Relaxed surfaces of KCuZrSe3 (Cmcm)

Miller indices refer to the conventional cell with roughly a = 3.9 Å, b = 14.7 Å, c = 10.2 Å. A slab's termination, or an adsorbate's site, needn't be the most stable one. Unless it was free, the lattice is the bulk crystal's, which may come from another functional.

A (010) slab (8 Cu, 8 K, 24 Se and 8 Zr atoms), relaxed in r2SCAN:
48
Lattice="7.7959 0 0 0 10.2056 0 0 0 30.3007" pbc="T T F"
K 7.77 7.654 8.17
K 2.005 2.551 8.258
Se 1.961 5.63 9.642
Se 1.961 9.679 9.642
Se 5.835 5.638 9.677
Se 5.835 9.67 9.677
Se 7.742 2.551 10.518
Se 3.972 2.551 10.555
Cu 2.003 7.654 10.958
Cu 5.798 7.654 10.98
Zr 7.787 0.015 11.488
Zr 3.912 5.105 11.485
Zr 7.787 5.088 11.488
Zr 3.912 10.204 11.485
Cu 1.944 2.551 11.945
Cu 5.875 2.551 12.057
Se 0.016 7.654 12.413
Se 3.887 7.654 12.471
Se 5.85 0.523 13.323
Se 1.949 0.551 13.288
Se 1.949 4.552 13.288
Se 5.85 4.58 13.323
K 1.931 7.654 15.111
K 5.864 7.654 15.109
K 0.017 2.551 15.19
K 3.881 2.551 15.192
Se 3.895 5.626 16.978
Se 0 5.653 17.013
Se 0 9.655 17.013
Se 3.895 9.683 16.978
Se 5.858 2.551 17.83
Se 1.933 2.551 17.887
Cu 3.87 7.654 18.244
Cu 0.004 7.654 18.356
Zr 5.833 0.002 18.816
Zr 1.958 5.117 18.813
Zr 5.833 5.101 18.816
Zr 1.958 10.191 18.813
Cu 3.947 2.551 19.32
Cu 7.742 2.551 19.343
Se 5.773 7.654 19.746
Se 2.003 7.654 19.782
Se 3.91 0.536 20.624
Se 3.91 4.567 20.624
Se 7.784 0.527 20.659
Se 7.784 4.576 20.659
K 7.74 7.654 22.043
K 1.975 2.551 22.131

A (010) slab (4 Cu, 4 K, 12 Se and 4 Zr atoms), relaxed in r2SCAN with the first 10 atoms held:
24
Lattice="3.898 0 0 0 10.2056 0 0 0 28.4145" pbc="T T F"
Zr 0 0 11.479
Zr 0 5.103 11.479
Cu 1.949 2.551 11.96
Se 0 7.654 12.466
Se 1.949 0.552 13.292
Se 1.949 4.551 13.292
K 1.949 7.654 15.122
K 0 2.551 15.178
Se 0 5.655 17.009
Se 0 9.653 17.009
K 1.949 2.551 8.127
K 0 7.654 8.097
Se 1.949 5.644 9.595
Se 1.949 9.664 9.595
Se 0 2.551 10.504
Cu 1.949 7.654 10.99
Se 1.949 2.551 17.788
Cu 0 7.654 18.365
Zr 1.949 0.003 18.897
Zr 1.949 5.1 18.897
Cu 0 2.551 19.251
Se 1.949 7.654 19.842
Se 0 0.596 20.604
Se 0 4.507 20.604

A (130) slab (8 Cu, 8 K, 24 Se and 8 Zr atoms), relaxed in r2SCAN with the first 22 atoms held:
48
Lattice="9.386 0 0 0 10.2056 0 0 0 27.1574" pbc="T T F"
K 7.423 7.654 11.309
Se 1.33 7.654 11.44
Se 4.734 5.655 11.659
Se 4.734 9.653 11.659
Zr 2.101 0 12.054
Zr 2.101 5.103 12.054
Se 8.855 0.552 12.449
Se 8.855 4.551 12.449
Se 2.873 2.551 12.669
K 6.165 2.551 12.799
Cu 0.511 2.551 13.279
Cu 1.264 7.654 13.878
K 4.995 7.654 14.358
Se 8.287 7.654 14.489
Se 2.305 5.655 14.708
Se 2.305 9.653 14.708
Zr 9.059 0 15.103
Zr 9.059 5.103 15.103
Se 6.427 0.552 15.499
Se 6.427 4.551 15.499
Se 0.445 2.551 15.718
K 3.737 2.551 15.848
K 0.348 7.654 8.213
Se 3.672 7.654 8.335
Cu 6.01 7.654 8.296
Se 7.05 5.595 8.445
Se 7.05 9.713 8.445
Se 5.152 2.551 9.196
Zr 4.614 5.169 9.16
Zr 4.614 10.14 9.16
Se 1.932 0.515 9.399
K 8.58 2.551 9.402
Se 1.932 4.588 9.399
Cu 2.904 2.551 10.233
Cu 3.674 7.654 10.773
Cu 7.487 2.551 16.384
Cu 8.257 7.654 16.924
Se 9.229 5.617 17.759
K 2.58 7.654 17.755
Se 9.229 9.691 17.759
Zr 6.547 0.066 17.997
Zr 6.547 5.037 17.997
Se 6.008 7.654 17.961
Se 4.111 0.492 18.712
Se 4.111 4.611 18.712
Se 7.489 2.551 18.823
K 1.426 2.551 18.944
Cu 5.15 2.551 18.861

A (011) slab (6 Cu, 6 K, 18 Se and 6 Zr atoms), relaxed in r2SCAN:
36
Lattice="3.898 0 0 0 17.8828 0 0 0 28.68" pbc="T T F"
Cu 0 4.104 8.075
Se 1.949 5.34 8.348
Se 0 1.844 8.66
Se 1.949 10.309 9.553
Zr 1.949 3.162 9.964
K 0 7.297 10.071
Se 1.949 13.831 10.177
K 0 16.605 10.347
Zr 0 12.014 10.353
Se 0 4.281 11.582
Se 1.949 0.888 11.708
Cu 1.949 10.258 11.961
Cu 0 2.057 12.54
Se 1.949 8.03 12.815
Se 0 11.496 12.871
Se 0 16.275 13.73
K 1.949 4.566 14.179
Zr 1.949 0.205 14.34
Zr 0 9.146 14.34
K 1.949 13.727 14.501
Se 0 2.017 14.95
Se 0 6.797 15.809
Se 1.949 10.262 15.865
Cu 0 16.236 16.14
Cu 1.949 8.035 16.719
Se 1.949 17.404 16.972
Se 0 14.011 17.098
K 0 1.688 18.333
Zr 0 6.279 18.327
Se 1.949 4.462 18.503
K 0 10.995 18.609
Zr 1.949 15.131 18.716
Se 1.949 7.984 19.127
Se 0 16.449 20.02
Se 1.949 12.952 20.332
Cu 0 14.189 20.605

A (001) slab (8 Cu, 8 K, 24 Se and 8 Zr atoms), relaxed in r2SCAN:
48
Lattice="3.898 0 0 0 14.6847 0 0 0 35.9712" pbc="T T F"
Se 1.949 6.362 7.497
Cu 0 7.561 7.927
K 0 3.842 8.148
Se 1.949 1.531 9.374
Se 0 9.145 9.647
Zr 1.949 7.353 9.998
Zr 0 0.102 10.537
Se 0 5.573 10.841
Se 1.949 12.928 10.765
K 1.949 3.733 12.739
Se 1.949 8.337 12.771
K 0 10.983 12.785
Cu 1.949 14.225 12.801
Se 0 1.052 12.895
Cu 0 6.873 12.87
Se 1.949 12.916 14.818
Se 0 5.53 14.851
Zr 1.949 7.383 15.193
Zr 0 14.644 15.632
Se 1.949 1.809 15.983
Se 0 9.127 15.968
Se 1.949 6.342 17.928
K 1.949 11.018 17.906
Cu 1.949 0.478 17.971
Cu 0 7.821 18
Se 0 13.684 18.044
K 0 3.676 18.065
Se 1.949 1.785 20.003
Se 0 9.151 19.989
Zr 1.949 7.301 20.339
Zr 0 0.041 20.778
Se 1.949 12.873 21.12
Se 0 5.574 21.153
Se 1.949 8.394 23.076
Cu 1.949 14.215 23.102
Se 0 0.994 23.2
K 1.949 3.641 23.187
Cu 0 6.882 23.171
K 0 11.075 23.233
Se 1.949 12.915 25.13
Se 0 5.586 25.206
Zr 1.949 7.445 25.434
Zr 0 0.011 25.973
Se 1.949 1.803 26.324
Se 0 8.874 26.597
K 1.949 11.185 27.823
Cu 1.949 0.219 28.044
Se 0 13.705 28.474
